Relaxed structures from a DFT study of benzene adsorbed on bare W(110)

They can include metastable forms and reference structures, such as a clean host or a free molecule. Learned potentials proposed many of the starting structures, and made any amorphous part.

A slab (C6H6W64), relaxed in r2SCAN+rVV10 with the first 32 atoms held:
76
Lattice="10.9511 0 0 -3.6504 10.3248 0 0 0 28" pbc="T T F"
W 0.913 1.291 5
W 3.65 1.291 5
W 6.388 1.291 5
W 9.126 1.291 5
W 0 3.872 5
W 2.738 3.872 5
W 5.476 3.872 5
W 8.213 3.872 5
W -0.913 6.453 5
W 1.825 6.453 5
W 4.563 6.453 5
W 7.301 6.453 5
W -1.825 9.034 5
W 0.913 9.034 5
W 3.65 9.034 5
W 6.388 9.034 5
W 0 0 7.235
W 2.738 0 7.235
W 5.476 0 7.235
W 8.213 0 7.235
W -0.913 2.581 7.235
W 1.825 2.581 7.235
W 4.563 2.581 7.235
W 7.301 2.581 7.235
W -1.825 5.162 7.235
W 0.913 5.162 7.235
W 3.65 5.162 7.235
W 6.388 5.162 7.235
W -2.738 7.744 7.235
W 0 7.744 7.235
W 2.738 7.744 7.235
W 5.476 7.744 7.235
W 0.919 1.286 9.484
W 3.653 1.288 9.474
W 6.399 1.283 9.483
W 9.134 1.299 9.461
W 0.001 3.871 9.484
W 2.744 3.866 9.484
W 5.479 3.868 9.469
W 8.214 3.872 9.473
W 1.82 6.442 9.46
W -0.913 6.452 9.472
W 4.549 6.453 9.477
W 7.286 6.463 9.485
W -1.821 9.032 9.469
W 0.923 9.027 9.483
W 3.658 9.028 9.474
W 6.383 9.047 9.478
W -0.912 2.579 11.624
W 1.833 2.575 11.648
W 4.573 2.571 11.642
W 7.304 2.589 11.632
W 3.663 5.149 11.627
W 6.407 5.135 11.629
W -1.819 5.157 11.645
W 0.913 5.161 11.623
W -2.707 7.735 11.629
W -0.007 7.737 11.631
W -3.634 10.316 11.627
W -0.9 10.318 11.642
W 5.44 0.024 11.653
W 8.222 0.005 11.727
W 2.732 7.732 11.724
W 5.512 7.718 11.781
C 2.968 9.51 13.608
C 3.97 7.269 13.873
C 5.306 7.848 13.947
C 2.792 8.084 13.893
C 5.413 9.3 13.875
H 2.089 10.134 13.88
C 4.257 10.147 13.892
H 3.878 6.239 14.214
H 6.355 9.725 14.218
H 7.94 0.768 14.419
H 1.905 7.74 14.408
H 6.071 7.304 14.487

A slab (C6H6W64), relaxed in r2SCAN+rVV10 with the first 32 atoms held:
76
Lattice="10.9511 0 0 -3.6504 10.3248 0 0 0 28" pbc="T T F"
W 0.913 1.291 5
W 3.65 1.291 5
W 6.388 1.291 5
W 9.126 1.291 5
W 0 3.872 5
W 2.738 3.872 5
W 5.476 3.872 5
W 8.213 3.872 5
W -0.913 6.453 5
W 1.825 6.453 5
W 4.563 6.453 5
W 7.301 6.453 5
W -1.825 9.034 5
W 0.913 9.034 5
W 3.65 9.034 5
W 6.388 9.034 5
W 0 0 7.235
W 2.738 0 7.235
W 5.476 0 7.235
W 8.213 0 7.235
W -0.913 2.581 7.235
W 1.825 2.581 7.235
W 4.563 2.581 7.235
W 7.301 2.581 7.235
W -1.825 5.162 7.235
W 0.913 5.162 7.235
W 3.65 5.162 7.235
W 6.388 5.162 7.235
W -2.738 7.744 7.235
W 0 7.744 7.235
W 2.738 7.744 7.235
W 5.476 7.744 7.235
W 0.927 1.281 9.485
W 3.664 1.291 9.477
W 6.394 1.301 9.461
W 9.126 1.292 9.472
W -0.001 3.871 9.472
W 2.734 3.876 9.469
W 5.47 3.877 9.484
W 8.213 3.873 9.484
W -0.921 6.445 9.461
W 1.814 6.461 9.483
W 4.56 6.455 9.474
W 7.294 6.457 9.484
W -1.82 9.021 9.478
W 0.905 9.04 9.474
W 3.64 9.042 9.483
W 6.384 9.036 9.469
W 8.22 0.005 11.631
W 10.92 0.009 11.629
W 1.807 2.608 11.629
W 4.551 2.594 11.626
W 7.3 2.582 11.624
W 10.032 2.586 11.645
W -1.826 5.164 11.624
W 0.91 5.154 11.631
W 3.64 5.173 11.642
W 6.381 5.168 11.649
W 5.463 7.75 11.642
W 8.197 7.752 11.627
W 5.48 0.011 11.724
W -0.008 7.737 11.726
W 2.772 7.719 11.653
W 2.702 0.026 11.781
C 1.589 8.551 13.608
C 4.239 0.467 13.877
C 0.3 7.915 13.891
H 2.468 7.927 13.88
C -0.856 8.763 13.869
C 1.766 9.978 13.892
C -0.747 10.215 13.946
H 4.332 1.497 14.219
H -1.8 8.338 14.211
H 0.265 6.969 14.417
H 2.654 10.321 14.409
H 2.138 0.434 14.485

A slab (C6H6W64), relaxed in rev-vdW-DF2 with the first 32 atoms held:
76
Lattice="10.9873 0 0 -3.6624 10.3589 0 0 0 28.0924" pbc="T T F"
W 0.916 1.295 5.016
W 3.662 1.295 5.016
W 6.409 1.295 5.016
W 9.156 1.295 5.016
W 0 3.885 5.016
W 2.747 3.885 5.016
W 5.494 3.885 5.016
W 8.24 3.885 5.016
W -0.916 6.474 5.016
W 1.831 6.474 5.016
W 4.578 6.474 5.016
W 7.325 6.474 5.016
W -1.831 9.064 5.016
W 0.916 9.064 5.016
W 3.662 9.064 5.016
W 6.409 9.064 5.016
W 0 0 7.259
W 2.747 0 7.259
W 5.494 0 7.259
W 8.24 0 7.259
W -0.916 2.59 7.259
W 1.831 2.59 7.259
W 4.578 2.59 7.259
W 7.325 2.59 7.259
W -1.831 5.179 7.259
W 0.916 5.179 7.259
W 3.662 5.179 7.259
W 6.409 5.179 7.259
W -2.747 7.77 7.259
W 0 7.77 7.259
W 2.747 7.77 7.259
W 5.494 7.77 7.259
W 0.921 1.305 9.489
W 3.664 1.296 9.501
W 6.426 1.284 9.513
W 9.169 1.293 9.506
W -0.006 3.889 9.512
W 2.746 3.885 9.512
W 5.493 3.883 9.501
W 8.238 3.888 9.497
W -0.919 6.477 9.501
W 1.825 6.479 9.512
W 4.571 6.466 9.489
W 7.313 6.481 9.51
W -1.841 9.073 9.51
W 0.912 9.065 9.497
W 3.669 9.052 9.506
W 6.402 9.069 9.5
W 0 0.015 11.749
W 2.756 0.009 11.662
W 5.468 0.003 11.662
W -0.923 2.609 11.659
W 1.833 2.593 11.661
W 4.575 2.592 11.679
W 7.313 2.614 11.662
W 0.908 5.185 11.682
W 3.66 5.177 11.661
W 6.404 5.168 11.662
W 9.145 5.19 11.675
W -2.713 7.745 11.68
W -0.014 7.776 11.675
W 2.726 7.77 11.659
W 5.48 7.765 11.749
W 8.208 0.023 11.809
C 7.113 8.566 13.657
C 9.766 0.45 13.94
C 5.821 7.929 13.938
H 7.999 7.939 13.931
C 4.662 8.772 13.939
C 7.284 9.997 13.938
C 4.766 10.227 13.994
H 9.858 1.489 14.278
H 3.713 8.339 14.276
H 5.788 6.958 14.433
H -2.798 10.351 14.433
H 7.65 0.419 14.525

A slab (C6H6W64), relaxed in vdW-DF2 with the first 32 atoms held:
76
Lattice="11.2424 0 0 -3.7475 10.5994 0 0 0 28.7448" pbc="T T F"
W 0.937 1.325 5.133
W 3.747 1.325 5.133
W 6.558 1.325 5.133
W 9.369 1.325 5.133
W 0 3.975 5.133
W 2.811 3.975 5.133
W 5.622 3.975 5.133
W 8.431 3.975 5.133
W -0.937 6.625 5.133
W 1.873 6.625 5.133
W 4.684 6.625 5.133
W 7.495 6.625 5.133
W -1.874 9.274 5.133
W 0.937 9.274 5.133
W 3.747 9.274 5.133
W 6.558 9.274 5.133
W 0 0 7.428
W 2.811 0 7.428
W 5.622 0 7.428
W 8.431 0 7.428
W -0.937 2.65 7.428
W 1.873 2.65 7.428
W 4.684 2.65 7.428
W 7.495 2.65 7.428
W -1.874 5.299 7.428
W 0.937 5.299 7.428
W 3.747 5.299 7.428
W 6.558 5.299 7.428
W -2.811 7.95 7.428
W 0 7.95 7.428
W 2.811 7.95 7.428
W 5.622 7.95 7.428
W 0.942 1.333 9.716
W 3.749 1.327 9.724
W 6.576 1.312 9.735
W 9.381 1.32 9.735
W -0.005 3.98 9.733
W 2.81 3.975 9.735
W 5.62 3.973 9.724
W 8.43 3.977 9.716
W -0.943 6.629 9.724
W 1.867 6.628 9.733
W 4.679 6.617 9.716
W 7.483 6.633 9.735
W -1.886 9.283 9.735
W 0.934 9.276 9.716
W 3.756 9.264 9.735
W 6.549 9.281 9.74
W 2.824 0.012 11.93
W -0.935 2.681 11.924
W 1.88 2.659 11.938
W 7.497 2.67 11.935
W 3.741 5.291 11.938
W 6.551 5.284 11.93
W 9.353 5.315 11.946
W 2.782 7.938 11.924
W -0.019 7.959 11.946
W 1.856 10.591 11.935
W 0.011 0.031 12.032
W 4.685 2.649 11.951
W 0.928 5.306 11.956
W -2.78 7.928 11.96
W 5.596 7.929 12.032
W 8.389 0.031 12.087
C 7.307 8.745 14.122
C 10.036 0.388 14.435
C 5.997 8.13 14.36
H 8.172 8.132 14.4
C 4.853 8.959 14.433
C 7.451 10.185 14.36
C 4.952 10.411 14.384
H 10.131 1.423 14.741
H 5.949 7.12 14.746
H 3.908 8.525 14.739
H -2.855 10.566 14.746
H 7.898 0.379 14.84
